Relaxed structures: amorphous SiO2/HfO2 with an oxide layer of 75% Mg and 25% Cs

Each slab has the added oxide between SiO2 below and HfO2 above. Learned potentials melted, quenched and relaxed it. DFT then relaxed only its middle, for up to 12 steps.

A slab (Cs2Hf24Mg6O103Si24), relaxed in r2SCAN:
159
Lattice="10.5 0 0 0 10.5 0 0 0 30" pbc="T T F"
O 4.485 0.013 5.451
O 4.401 7.62 5.513
O 4.502 2.638 5.997
Si 3.951 9.093 6.05
O 2.312 8.982 6.091
O 3.802 5.15 6.193
Si 5.057 1.201 6.448
O 6.688 1.162 6.613
O 2.048 3.235 6.825
Si 3.596 3.694 6.841
Si 4.222 6.594 6.794
O 0.42 6.954 7.228
Si 1.615 8.083 7.3
O 8.996 0.065 7.5
O 10.227 4.294 7.45
O 5.656 6.439 7.536
O 4.698 9.013 7.513
O 8.428 6.353 7.726
O 2.917 7.122 7.709
Si 7.608 0.792 7.929
Si 0.862 3.185 7.925
O 4.47 0.941 7.965
Si 9.959 5.845 7.967
O 0.477 1.61 8.108
O 0.916 9.347 8.101
Si 10.395 0.1 8.362
O 4.059 3.789 8.389
Si 6.963 6.134 8.428
O 6.933 4.547 8.719
Si 5.059 10.08 8.661
O 8.03 2.126 8.8
O 6.671 10.283 8.828
O 1.39 3.783 9.352
O 10.347 5.857 9.56
Si 7.2 3.261 9.651
O 7.028 7.075 9.758
Si 4.181 3.104 9.909
O 4.171 9.745 9.931
O 9.922 10.334 9.898
O 5.773 2.578 10.03
O 3.051 2.087 10.409
Si 0.919 4.96 10.375
O 2.154 5.822 10.929
O 8.09 3.717 10.965
O 4.26 4.308 11.016
O 4.822 6.775 10.983
Si 6.283 7.435 11.153
Mg 1.329 2.124 11.404
O 1.281 9.09 11.366
O 6.133 9.059 11.402
Si 10.316 9.805 11.388
O 0.202 3.91 11.498
Si 4.66 9.726 11.454
Si 3.695 5.719 11.564
O 9.276 8.646 11.963
O 4.613 0.73 12.065
Si 9.161 4.276 12.116
O 9.396 5.893 12.104
O 10.457 0.702 12.211
O 3.733 8.762 12.329
O 7.195 7.031 12.442
Si 8.809 7.266 12.747
Si 2.2 9.075 12.708
Cs 7.474 0.935 12.778
O 2.296 0.207 13.119
Si 3.495 1.327 13.117
O 2.493 2.706 13.093
O 3.688 5.847 13.129
O 8.768 3.668 13.525
O 1.679 8.164 13.862
Cs 5.818 4.277 14.01
Mg 0.411 0.534 14.33
O 9.166 7.245 14.343
O 4.396 1.396 14.433
Si 1.716 3.531 14.483
O 1.301 5.095 14.495
Mg 2.772 6.671 14.58
O 9.186 10.127 14.593
O 0.507 2.493 14.817
Mg 9.012 3.166 15.475
O 2.957 3.424 15.54
O 6.69 8.347 15.487
Mg 0.05 6.125 15.717
Hf 8.611 8.724 15.731
O 1.968 10.482 15.698
O 3.644 8.464 15.954
Hf 3.443 1.434 16.196
O 4.338 5.987 16.165
O 1.128 7.765 16.387
Si 2.199 9.027 16.417
O 7.377 4.172 16.55
O 9.859 4.427 16.722
Hf 5.364 7.663 16.732
O 8.181 1.736 16.93
O 4.824 2.88 17.113
O 9.798 9.774 17.128
O 9.268 7.081 17.204
Hf 3.645 4.554 17.308
O 2.031 2.087 17.549
O 1.802 5.007 17.645
O 4.237 0.401 17.675
Hf 6.667 2.741 17.864
Hf 8.283 5.322 17.948
O 6.517 6.44 18.02
O 2.015 9.349 18.047
O 7.196 9.524 17.985
Hf 0.529 3.593 18.184
Hf 0.112 8.256 18.312
Hf 8.726 0.398 18.38
O 4.734 8.136 18.623
Hf 2.907 1.064 19.066
O 9.903 1.927 19.202
O 7.221 4.082 19.159
O 4.155 4.851 19.28
O 9.978 4.876 19.344
O 6.77 1.213 19.426
Mg 2.975 8.373 19.549
Hf 5.977 9.642 19.539
O 9.648 9.532 19.637
O 1.707 3.039 19.838
Hf 5.42 6.381 19.832
O 1.152 7.706 19.933
O 4.229 2.148 20.154
O 1.572 0.348 20.333
O 3.987 10.027 20.309
O 6.607 8.025 20.507
O 9.234 7.078 20.623
O 3.843 7.16 20.921
Hf 0.325 1.91 21.055
Hf 3.095 3.68 21.192
Hf 10.45 5.535 21.362
Hf 10.387 8.811 21.44
Hf 5.79 1.841 21.456
O 6.35 5.663 21.462
O 6.574 10.346 21.595
O 2.029 5.216 21.74
Hf 2.933 0.125 21.975
O 10.123 3.55 22.021
O 10.081 0.381 22.117
O 2.18 2.053 22.147
Hf 7.795 7.168 22.056
O 4.814 3.677 22.249
O 7.602 2.256 22.312
O 1.647 9.18 22.278
O 0.561 7.091 22.526
Hf 2.652 7.249 22.53
O 8.737 8.847 22.673
O 4.649 0.867 22.799
O 8.858 5.59 22.762
Hf 8.371 0.506 23.233
O 3.769 8.981 23.23
Hf 5.689 9.432 23.212
Hf 5.456 5.39 23.272
Hf 8.495 3.633 23.447
O 6.254 7.46 23.382
O 3.702 6.121 23.774
O 6.841 4.391 24.246
O 9.093 1.977 24.352
O 6.928 10.313 24.402

A slab (Cs2Hf24Mg6O103Si24), relaxed in r2SCAN:
159
Lattice="10.5 0 0 0 10.5 0 0 0 29" pbc="T T F"
O 0.985 2.749 5.414
O 1.237 5.369 5.541
O 4.037 5.784 5.612
O 2.121 0.061 5.788
O 10.129 0.573 5.789
O 2.299 7.861 5.766
O 9.185 4.072 5.997
Si 1.067 1.28 6.123
Si 0.334 4.105 6.111
O 6.572 4.59 6.1
Si 2.515 6.272 6.089
O 8.583 8.67 6.093
O 7.373 2.01 6.176
O 6.233 7.219 6.16
Si 5.492 5.781 6.426
Si 7.741 3.559 6.628
O 6.373 9.893 6.633
Si 1.964 9.177 6.663
Si 9.562 9.841 6.702
Si 7.108 8.425 6.792
Si 7.122 0.737 7.191
O 0.416 9.106 7.213
O 8.574 0.166 7.718
O 1.441 1.63 7.692
O 0.587 4.054 7.712
O 2.531 6.176 7.707
O 5.068 5.57 7.986
O 2.905 9.26 7.989
O 7.752 3.458 8.283
O 3.155 3.699 8.257
O 6.284 1.317 8.448
Si 1.657 3.068 8.429
O 7.347 8.009 8.352
Si 3.575 5.255 8.541
Si 7.178 2.366 9.377
Si 2.795 9.26 9.565
O 1.079 2.884 9.922
Si 7.775 8.313 9.912
Cs 9.737 5.293 9.961
O 9.407 8.654 9.966
O 2.676 0.281 10.15
O 3.406 5.702 10.069
O 1.484 8.431 10.103
O 8.405 1.887 10.227
O 6.04 3.107 10.272
O 4.091 8.638 10.315
O 7.134 9.641 10.651
O 7.472 7.018 10.766
Mg 10.136 1.939 11.031
Si 0.154 8.823 10.958
O 0.467 10.395 11.464
Si 2.075 0.312 11.649
Si 3.762 5.594 11.632
Si 5.769 3.504 11.788
O 5.27 5.043 11.837
Si 4.061 8.605 11.945
O 2.084 1.763 12.316
O 2.753 4.473 12.253
O 3.72 7.062 12.336
O 0.021 7.891 12.27
Si 6.948 9.748 12.265
O 4.575 2.574 12.393
O 2.865 9.63 12.479
Mg 7.627 6.901 12.637
O 5.442 9.15 12.557
O 7.114 3.416 12.705
Si 3.051 2.978 12.832
O 7.009 0.758 12.872
O 9.412 2.115 12.873
O 9.291 5.729 13.085
O 7.958 8.827 13.119
Si 7.916 2.046 13.337
Si 10.415 6.817 13.519
O 1.443 6.493 13.942
O 6.65 6.107 14.116
Mg 7.968 4.639 14.223
O 2.933 2.977 14.414
O 7.616 2.43 14.918
O 9.846 7.366 14.967
O 4.194 8.326 14.96
Mg 8.726 9.038 14.969
Cs 4.689 0.568 15.086
Hf 2.419 7.567 15.342
Hf 5.634 7.056 15.461
O 3.789 5.969 15.671
O 7.066 8.497 15.923
O 9.754 10.368 15.905
Hf 3.226 4.116 15.991
O 1.662 9.296 15.971
O 0.96 4.207 16.085
O 8.443 4.69 16.149
O 5.084 3.499 16.298
Hf 10.082 5.832 16.554
Si 0.614 10.293 16.716
Hf 7.325 3.011 16.883
O 1.549 1.171 17.12
O 1.652 6.774 17.093
O 6.031 6.573 17.391
O 6.165 1.441 17.555
O 9.177 2.268 17.686
Hf 0.702 3.145 17.731
O 9.131 7.146 17.657
O 2.777 3.47 17.896
Hf 7.366 8.186 17.881
Mg 4.685 2.798 18.161
O 0.282 10.034 18.346
O 10.301 4.796 18.354
O 5.633 9.038 18.54
O 6.297 3.994 18.564
O 2.759 9.191 18.848
O 7.996 9.866 18.777
Hf 2.255 7.319 18.928
Hf 2.22 0.502 19.137
Hf 6.056 0.297 19.191
Hf 9.278 0.824 19.156
Hf 5.834 5.769 19.216
Mg 9.415 6.182 19.419
O 4.094 1.349 19.461
O 4.025 6.594 19.603
O 0.633 1.819 19.652
O 7.473 6.851 19.663
O 7.559 1.653 19.812
O 0.561 7.157 19.796
O 9.318 0.424 21.349
O 2.308 0.421 21.356
O 5.817 0.424 21.353
O 2.306 5.673 21.357
O 5.815 5.678 21.353
O 9.312 5.677 21.36
O 5.813 2.949 21.546
O 9.312 2.951 21.547
O 5.82 8.201 21.544
O 2.311 2.945 21.555
O 2.321 8.198 21.552
O 9.323 8.199 21.552
Hf 0.559 1.831 21.839
Hf 4.063 1.833 21.841
Hf 7.565 1.833 21.835
Hf 0.57 7.081 21.846
Hf 4.069 7.084 21.839
Hf 7.569 7.084 21.84
Hf 2.311 4.416 22.941
Hf 5.814 4.418 22.935
Hf 9.312 4.417 22.941
Hf 2.321 9.667 22.941
Hf 5.822 9.666 22.936
Hf 9.322 9.669 22.936
O 0.564 0.456 23.31
O 4.066 0.458 23.309
O 7.574 0.458 23.304
O 0.563 5.706 23.318
O 4.062 5.708 23.307
O 7.561 5.71 23.313
O 0.558 3.264 23.367
O 4.066 3.268 23.366
O 7.561 3.267 23.363
O 0.574 8.514 23.373
O 4.076 8.516 23.367
O 7.569 8.517 23.365

A slab (Cs2Hf24Mg6O103Si24), relaxed in r2SCAN:
159
Lattice="10.5 0 0 0 10.5 0 0 0 29" pbc="T T F"
O 5.09 1.649 5.418
O 2.459 2.173 5.434
O 3.092 10.142 5.401
O 7.808 2.2 5.683
O 2.63 7.328 5.708
Si 3.602 1.123 5.904
O 6.095 4.151 5.945
O 10.441 2.784 5.998
Si 6.279 2.517 6.135
O 2.141 4.635 6.091
O 9.418 0.23 6.162
O 0.182 6.115 6.154
Si 1.507 3.139 6.33
Si 3.26 8.761 6.251
Si 9.194 1.832 6.46
Si 1.749 6.162 6.484
O 4.846 8.746 6.475
O 8.343 5.433 6.591
O 9.32 8.074 6.718
Si 6.777 5.261 6.935
O 6.265 6.781 6.89
O 7.219 9.412 7.013
Si 9.443 6.507 7.09
Si 8.832 9.543 7.114
Si 6.088 8.315 7.381
O 3.617 1.126 7.534
O 6.202 2.205 7.734
O 2.619 8.9 7.729
O 1.699 2.822 7.925
O 8.988 1.961 8.085
O 1.749 6.509 8.091
O 6.53 4.688 8.435
Si 3.077 2.262 8.562
O 9.324 9.931 8.613
O 4.138 3.494 8.662
O 9.465 6.393 8.721
Si 5.746 3.326 8.812
Si 2.61 7.685 8.803
O 5.972 8.357 9.013
O 3.969 6.852 9.117
Si 8.977 0.869 9.362
Si 5.269 7.235 9.979
O 7.504 0.456 10.094
O 2.674 1.974 10.057
Si 9.758 5.8 10.215
O 2.139 8.401 10.216
O 6.16 2.802 10.257
O 9.959 1.5 10.424
O 0.464 4.801 10.396
Mg 0.782 2.898 10.501
O 6.074 5.934 10.466
O 8.444 4.944 10.771
O 9.726 7.16 11.17
O 4.864 7.788 11.398
O 3.018 0.133 11.562
Si 7.145 5.453 11.56
Si 2.153 9.262 11.61
Si 7.072 10.478 11.583
Si 2.999 1.75 11.677
Si 6.041 2.671 11.845
O 8.08 9.267 11.967
O 4.487 2.303 12.17
O 0.697 9.531 12.206
O 5.622 9.977 12.189
O 1.773 2.515 12.284
Si 8.787 7.824 12.315
O 7.062 1.478 12.409
O 6.528 4.15 12.393
O 7.585 6.699 12.533
Si 4.712 8.687 12.704
O 3.04 8.568 12.816
Cs 9.683 3.486 13.224
O 9.639 8.168 13.656
Si 0.121 9.51 13.755
O 9.822 0.389 14.085
O 4.996 8.162 14.176
Mg 7.991 0.795 14.653
O 1.29 9.449 14.869
Cs 5.043 4.547 14.974
Mg 2.779 8.04 14.989
O 7.85 2.602 15.266
Mg 6.545 8.046 15.322
O 7.373 6.33 15.52
O 7.409 9.745 15.536
O 2.086 6.215 15.641
Mg 0.386 0.963 15.69
O 1.302 2.804 15.786
Mg 0.722 4.703 15.893
O 9.229 0.919 17.028
O 9.406 4.659 16.963
O 3.581 8.258 16.972
Hf 7.971 2.74 17.174
Hf 7.883 6.226 17.349
O 1.247 0.781 17.426
O 8.971 8.024 17.371
O 6.416 8.052 17.352
O 6.689 1.128 17.538
Hf 2.334 2.673 17.543
O 6.767 4.408 17.529
Hf 7.811 9.756 17.509
Hf 2.368 6.526 17.635
O 1.181 8.158 17.615
O 3.709 1.079 17.731
O 1.468 4.628 17.679
O 4.002 3.741 17.756
Hf 2.56 9.775 17.949
O 4.051 6.272 18.724
Hf 10.325 0.987 18.927
O 9.252 2.787 18.895
Hf 10.361 4.562 18.945
Hf 5.196 7.963 18.905
Hf 5.312 0.903 18.968
Hf 5.347 4.557 18.951
Hf 10.23 8.008 18.994
O 9.219 6.183 19.114
O 9.197 9.836 19.131
O 1.319 2.654 19.347
O 4.017 9.608 19.28
O 6.525 9.739 19.339
O 1.221 6.347 19.435
O 6.499 6.31 19.383
O 6.117 2.729 19.512
O 1.231 9.822 19.498
O 0.043 1.013 21.079
O 5.293 1.008 21.09
O 0.039 4.509 21.079
O 5.288 4.503 21.092
O 0.041 8.011 21.081
O 5.29 7.999 21.092
O 2.572 1.008 21.274
O 7.821 1.006 21.284
O 2.568 4.512 21.277
O 7.815 4.503 21.292
O 2.57 8.011 21.276
O 7.819 8.005 21.287
Hf 1.455 2.759 21.558
Hf 6.704 2.753 21.579
Hf 1.454 6.26 21.56
Hf 6.704 6.254 21.578
Hf 1.455 9.76 21.56
Hf 6.707 9.755 21.574
Hf 4.039 1.006 22.671
Hf 9.296 1.007 22.669
Hf 4.037 4.507 22.673
Hf 9.296 4.504 22.671
Hf 4.037 8.007 22.673
Hf 9.294 8.006 22.67
O 0.091 2.759 23.036
O 0.09 6.257 23.037
O 0.089 9.762 23.035
O 5.333 9.756 23.042
O 2.892 2.759 23.087
O 5.334 2.753 23.051
O 8.149 2.753 23.104
O 2.892 6.261 23.092
O 5.335 6.252 23.051
O 8.15 6.257 23.1
O 2.891 9.758 23.095
O 8.148 9.758 23.101

A slab (Cs2Hf24Mg6O103Si24), relaxed in r2SCAN:
159
Lattice="10.5 0 0 0 10.5 0 0 0 29" pbc="T T F"
O 4.387 8.602 5.377
O 2.157 7.042 5.517
O 7.006 9.18 5.542
O 1.742 9.541 5.595
O 4.971 0.527 5.787
O 9.665 8.575 5.805
Si 2.89 8.423 5.953
Si 5.517 9.542 6.094
O 5.868 2.868 6.232
O 10.315 5.756 6.197
O 10.125 0.453 6.325
O 2.182 4.626 6.257
O 7.888 6.806 6.301
O 8.047 4.34 6.402
Si 8.16 8.385 6.376
Si 0.329 9.527 6.415
O 3.144 2.26 6.54
Si 1.388 6 6.495
Si 4.702 1.822 6.699
O 0.4 2.81 6.715
Si 8.85 5.644 6.866
Si 1.938 3.24 7.02
Si 7.188 3.207 7.123
Si 9.874 1.693 7.297
O 8.286 2.009 7.279
O 3.113 8.473 7.57
Cs 4.829 5.958 7.75
O 5.635 9.435 7.707
O 1.496 6.551 8.026
O 8.072 8.752 7.97
O 0.643 9.047 7.953
O 4.987 1.571 8.291
O 8.966 5.626 8.489
Si 1.843 8.073 8.494
O 1.97 3.516 8.605
O 6.578 3.609 8.593
O 10.328 1.296 8.781
Si 6.776 9.222 8.834
Si 5.464 2.65 9.422
O 6.282 7.802 9.495
O 7.157 10.37 9.829
O 4.101 3.394 9.868
Si 2.532 2.98 10.018
O 2.158 8.11 9.992
O 2.099 1.405 10.117
Si 9.31 5.988 10.088
Si 0.508 0.984 10.231
O 10.027 4.642 10.578
O 10.105 7.344 10.575
O 7.845 6.072 10.779
Si 6.521 6.974 10.85
O 0.273 9.987 10.755
O 6.025 2.163 10.872
O 5.234 5.987 11.011
O 10.265 2.062 11.223
O 1.84 3.726 11.26
Mg 7.504 0.839 11.393
Mg 3.166 7.89 11.485
Si 0.23 3.623 11.639
Si 0.142 8.565 11.603
O 4.408 9.375 11.619
O 6.514 7.936 12.108
Si 5.79 2.67 12.515
O 4.79 3.938 12.528
Si 4.842 5.574 12.58
O 1.427 8.242 12.568
O 9.339 8.912 12.559
Si 5.486 9.084 12.729
O 7.416 2.649 12.845
O 3.538 6.45 12.897
O 6.91 10.071 12.988
O 10.397 3.925 13.133
O 5.29 1.563 13.522
O 6.1 5.803 13.56
Si 8.243 9.155 13.717
Mg 8.727 3.713 13.996
O 4.768 8.698 14.117
O 7.736 7.808 14.394
Hf 2.763 8.21 14.356
Hf 7.036 1.186 14.736
Si 7.009 6.402 14.771
O 8.54 10.288 14.791
O 8.215 5.34 14.972
O 2.146 9.844 15.068
Cs 2.404 3.835 15.274
O 8.322 2.491 15.468
O 0.375 1.597 15.93
O 2.285 7.112 15.865
O 6.1 6.573 16.075
O 5.918 1.055 16.248
Hf 1.383 0.132 16.766
Mg 8.618 4.894 16.785
Hf 9.524 2.105 17.298
O 10.317 3.995 17.403
O 0.586 8.881 17.496
O 4.377 3.233 17.635
O 7.471 3.568 17.701
O 7.497 8.722 17.714
O 2.973 0.275 17.938
Hf 6.003 2.09 17.928
Hf 6.031 7.344 17.914
Hf 2.074 7.418 17.872
O 4.109 8.137 17.855
O 8.04 6.199 18.185
Mg 9.329 7.773 18.187
O 7.96 1.084 18.256
O 0.199 0.917 18.384
O 2.613 5.551 18.362
O 0.323 6.534 18.668
O 5.565 5.758 19.06
O 5.576 0.549 19.158
Hf 3.983 4.344 19.184
Hf 0.593 4.638 19.2
Hf 4.014 9.702 19.21
Hf 7.439 9.96 19.277
Hf 7.381 4.684 19.368
Mg 0.471 9.82 19.471
O 2.241 8.68 19.709
O 5.837 3.32 19.804
O 2.198 3.479 19.794
O 9.264 3.804 19.79
O 5.832 8.59 19.75
O 9.2 8.935 19.774
O 0.497 4.678 21.427
O 3.998 4.679 21.428
O 7.5 4.676 21.427
O 0.505 9.929 21.423
O 4.005 9.924 21.423
O 7.499 9.928 21.426
O 0.498 2.153 21.621
O 4.001 2.151 21.614
O 7.496 2.15 21.618
O 0.495 7.402 21.622
O 3.998 7.399 21.624
O 7.503 7.398 21.615
Hf 2.249 3.268 21.907
Hf 5.747 3.27 21.909
Hf 9.247 3.268 21.909
Hf 2.248 8.515 21.906
Hf 5.751 8.516 21.908
Hf 9.248 8.518 21.906
Hf 0.5 0.68 23.007
Hf 4.001 0.68 23.005
Hf 7.497 0.682 23.009
Hf 0.494 5.93 23.012
Hf 3.995 5.93 23.014
Hf 7.499 5.932 23.011
O 2.252 1.826 23.43
O 5.746 1.831 23.437
O 9.246 1.831 23.436
O 2.246 4.634 23.383
O 5.745 4.638 23.384
O 9.246 4.638 23.382
O 2.242 7.077 23.436
O 5.751 7.079 23.435
O 9.244 7.082 23.442
O 2.253 9.884 23.378
O 5.752 9.887 23.38
O 9.252 9.891 23.375

A slab (Cs2Hf24Mg6O103Si24), relaxed in r2SCAN:
159
Lattice="10.5 0 0 0 10.5 0 0 0 28" pbc="T T F"
O 1.002 2.716 5.006
O 2.278 7.878 5.027
O 2.104 0.169 5.068
O 9.487 4.816 5.123
O 1.642 5.239 5.134
O 3.65 2.209 5.271
O 10.461 9.365 5.33
Si 0.465 4.179 5.548
Si 2.14 1.703 5.62
Si 1.547 9.244 5.609
O 4.192 6.049 5.713
Si 2.596 6.413 5.732
O 9.032 7.354 5.713
O 7.857 9.764 5.676
O 6.905 5.936 5.771
O 5.622 3.816 5.87
O 6.033 1.217 6.042
Si 8.516 5.862 5.984
Si 9.152 8.893 6.142
Si 4.952 2.414 6.218
Si 5.515 5.344 6.385
Si 6.982 0.121 6.745
O 0.287 3.91 7.138
O 1.738 9.137 7.213
O 2.01 1.713 7.256
O 2.138 6.531 7.287
O 8.753 5.523 7.548
O 6.092 9.52 7.574
O 8.085 0.843 7.728
O 4.447 2.524 7.769
O 9.304 9.105 7.777
O 5.449 5.414 8.021
O 3.814 0.083 8.136
Si 2.284 7.912 8.11
Si 9.769 4.477 8.238
Si 3.244 1.565 8.299
O 3.886 8.082 8.358
Si 4.805 9.402 8.546
Si 8.961 10.336 8.766
O 8.913 3.304 8.963
O 0.085 5.275 9.414
O 1.454 8.172 9.467
O 10.428 10.439 9.548
O 2.611 2.139 9.621
Si 5.39 5.078 9.638
O 7.952 10.193 10.021
O 6.852 4.513 10.123
O 5.157 9.62 10.108
O 4.211 4.052 10.175
Si 0.995 9.476 10.321
Si 8.124 3.539 10.374
O 5.077 6.474 10.36
Si 2.96 3.212 10.763
O 2.19 10.425 10.871
O 7.526 2.16 10.952
Si 0.245 4.91 10.994
O 1.607 4.025 11.131
Si 7.871 0.614 11.382
O 9.296 4.189 11.363
O 2.909 7.285 11.645
O 0.547 8.697 11.732
Si 5.293 9.572 11.701
Si 4.471 6.727 11.878
O 3.186 2.205 12.039
O 0.507 6.145 12.014
O 9.157 0.576 12.249
O 6.561 10.489 12.189
Si 2.714 0.643 12.252
O 5.333 8.094 12.3
Si 1.481 7.411 12.385
O 4.141 10.384 12.57
O 4.589 5.503 12.824
Mg 10.364 9.984 13.115
O 1.636 0.461 13.42
O 1.708 7.789 13.931
Cs 7.177 4.474 14.05
Mg 5.437 0.245 14.329
Cs 2.743 4.03 14.526
O 9.801 9.887 14.925
O 9.234 6.479 15.165
Mg 0.995 0.38 15.307
O 5.157 1.937 15.305
O 4.325 9.451 15.344
O 6.967 9.756 15.294
Mg 8.488 8.363 15.368
O 9.081 2.529 15.509
Mg 8.371 0.676 15.643
Hf 2.847 8.159 15.643
O 3.95 6.477 15.729
O 1.403 1.792 16.538
O 1.863 9.816 16.651
Hf 10.103 6.268 16.84
O 1.399 7.304 16.933
O 6.514 7.685 17.043
Hf 5.593 9.58 16.987
Hf 10.138 2.642 17.093
O 0.664 4.459 17.108
O 6.799 0.876 17.192
Hf 5.195 2.328 17.218
O 5.971 4.373 17.15
O 9.218 8.083 17.227
O 9.552 0.672 17.422
Hf 5.024 6.261 17.368
O 3.978 8.203 17.703
O 4.219 0.538 17.777
Mg 10.407 9.473 17.779
O 3.386 2.995 17.889
Hf 2.291 0.857 18.123
O 8.656 5.779 18.209
O 8.717 2.822 18.569
O 3.461 5.803 18.566
Hf 2.04 4.278 18.673
Hf 7.342 4.314 18.732
Hf 2.323 7.613 18.739
Hf 7.783 7.842 18.718
Hf 7.983 0.76 18.807
O 6.388 9.475 19.002
O 1.07 2.477 19.094
O 6.221 2.553 19.149
O 1.39 9.526 19.103
O 0.987 6.087 19.212
O 6.279 6.124 19.19
O 8.899 9.499 19.229
O 2.226 0.793 20.811
O 7.473 0.789 20.799
O 2.229 4.29 20.817
O 7.476 4.295 20.801
O 2.226 7.785 20.81
O 7.474 7.787 20.805
O 4.946 0.781 20.999
O 10.201 0.791 21
O 4.951 4.284 21.008
O 10.203 4.288 21.005
O 4.95 7.782 21.005
O 10.201 7.789 20.999
Hf 0.819 2.539 21.299
Hf 6.062 2.533 21.283
Hf 0.82 6.039 21.296
Hf 6.068 6.034 21.293
Hf 0.817 9.538 21.29
Hf 6.064 9.534 21.288
Hf 3.482 0.78 22.395
Hf 8.729 0.788 22.384
Hf 3.485 4.281 22.401
Hf 8.729 4.288 22.387
Hf 3.482 7.78 22.396
Hf 8.732 7.788 22.387
O 2.19 2.533 22.774
O 4.633 2.528 22.818
O 7.437 2.54 22.75
O 9.877 2.537 22.82
O 2.19 6.04 22.773
O 4.633 6.03 22.823
O 7.439 6.039 22.767
O 9.879 6.04 22.814
O 2.19 9.537 22.762
O 4.633 9.53 22.821
O 7.438 9.544 22.757
O 9.879 9.538 22.813

A slab (Cs2Hf24Mg6O103Si24), relaxed in r2SCAN:
159
Lattice="10.5 0 0 0 10.5 0 0 0 29" pbc="T T F"
O 3.56 4.599 5.391
O 1.228 3.155 5.593
O 6.222 5.467 5.645
O 5.62 2.829 5.717
O 1.014 5.761 5.744
O 0.452 0.403 5.988
Si 5.069 4.354 6.037
Si 2.032 4.522 6.042
O 6.392 0.08 6.102
O 8.871 6.285 6.058
O 6.923 8.059 6.166
O 0.21 8.219 6.248
Si 7.275 6.494 6.4
Si 10.4 6.647 6.545
Si 0.953 1.858 6.555
Si 6.131 1.59 6.669
Si 10.399 9.663 6.921
Si 7.186 9.444 6.981
O 8.786 9.761 7.091
O 2.431 1.623 7.164
O 7.603 1.926 7.228
O 10.278 2.245 7.609
O 4.848 4.446 7.644
O 2.263 4.556 7.654
O 5.017 1.381 7.822
O 8.531 4.134 7.984
O 7.056 6.276 7.991
Si 8.781 2.547 8.116
O 0.083 6.417 8.155
Si 3.51 1.493 8.356
O 0.661 9.747 8.366
O 6.623 9.384 8.516
Si 3.548 4.322 8.613
Si 7.683 5.137 8.922
O 3.064 0.186 9.165
O 3.448 2.837 9.261
O 8.69 2.098 9.659
O 3.538 5.495 9.698
Si 10.367 6.099 9.745
Si 1.521 10.245 9.671
O 6.574 4.504 9.913
O 8.822 5.703 9.918
Si 7.121 9.306 10.038
O 0.487 0.933 10.164
O 8.527 10.072 10.231
O 0.695 4.863 10.499
O 7.306 7.756 10.509
Si 9.405 0.928 10.571
O 0.107 7.386 10.725
O 1.852 9.377 10.931
O 5.863 9.783 10.99
Si 3.804 5.997 11.207
O 4.315 7.524 11.176
Si 6.391 4.521 11.543
O 4.875 4.985 11.854
Si 7.463 7.245 12.046
Si 5.098 8.71 11.974
O 9.249 1.235 12.11
Si 1.085 4.996 12.103
O 2.488 5.8 12.115
O 6.658 3.117 12.201
O 7.374 5.653 12.191
Cs 3.863 2.047 12.257
Si 10.369 7.454 12.352
O 8.823 7.85 12.646
Mg 8.431 2.794 12.682
O 10.466 5.901 12.829
Mg 2.187 9.508 12.754
O 6.265 7.98 12.877
O 4.145 9.468 12.994
O 1.097 3.686 13.058
O 0.776 8.334 13.321
O 9.249 3.262 14.304
Cs 8.374 10.091 14.375
Si 0.344 3.412 14.544
O 2.309 10.202 14.692
O 0.853 1.908 14.917
Mg 4.158 9.229 14.974
O 3.837 4.669 15.222
O 3.509 1.927 15.329
Mg 1.346 8.452 15.251
O 3.145 7.615 15.397
Si 2.135 1.117 15.495
O 6.631 1.75 15.767
O 0.561 4.448 15.76
O 6.69 4.437 15.786
Mg 8.11 3.011 15.855
Hf 5.057 3.18 15.963
O 0.01 9.405 16.199
O 5.061 10.117 16.401
Hf 3.569 6.043 16.524
O 1.867 0.827 17.116
O 8.747 1.47 17.279
O 5.324 6.937 17.256
O 8.624 4.075 17.404
O 1.653 6.351 17.419
O 8.729 6.568 17.449
Hf 6.738 0.507 17.532
O 4.904 4.485 17.559
Hf 10.365 5.185 17.564
Hf 6.886 5.326 17.595
O 5.018 1.899 17.691
Hf 10.143 10.468 17.748
Hf 3.754 0.171 17.92
O 8.221 9.503 17.97
O 3.062 8.838 18.331
O 5.493 9.788 18.807
O 0.081 3.76 18.864
Hf 8.708 2.711 19.022
Hf 8.776 7.829 18.998
Hf 5.044 7.878 19.023
O 0.095 8.934 18.991
Hf 1.674 7.572 19.069
Hf 4.803 3.19 19.241
O 3.071 3.883 19.213
O 6.865 4.024 19.159
Mg 1.628 2.6 19.262
O 7.115 1.358 19.38
O 6.894 6.904 19.4
O 10.329 1.27 19.458
O 10.383 6.454 19.459
O 3.391 1.258 19.558
O 3.465 6.669 19.561
O 1.649 2.485 21.174
O 5.151 2.488 21.172
O 8.643 2.491 21.176
O 1.664 7.734 21.168
O 5.158 7.738 21.168
O 8.65 7.739 21.174
O 1.657 5.207 21.367
O 5.157 5.209 21.37
O 8.657 5.213 21.377
O 1.653 10.459 21.363
O 5.157 10.462 21.362
O 8.655 10.461 21.366
Hf 3.405 1.076 21.652
Hf 6.905 1.081 21.655
Hf 10.404 1.075 21.657
Hf 3.408 6.325 21.654
Hf 6.905 6.328 21.66
Hf 10.409 6.322 21.657
Hf 1.655 3.739 22.76
Hf 5.154 3.739 22.76
Hf 8.652 3.74 22.764
Hf 1.659 8.987 22.752
Hf 5.158 8.99 22.752
Hf 8.656 8.992 22.757
O 3.404 2.445 23.127
O 6.898 2.447 23.132
O 10.399 2.443 23.13
O 3.412 7.696 23.125
O 6.902 7.698 23.132
O 10.414 7.693 23.124
O 3.403 4.888 23.185
O 6.903 4.89 23.189
O 10.409 4.885 23.189
O 3.406 10.138 23.177
O 6.908 10.141 23.18
O 10.407 10.134 23.183
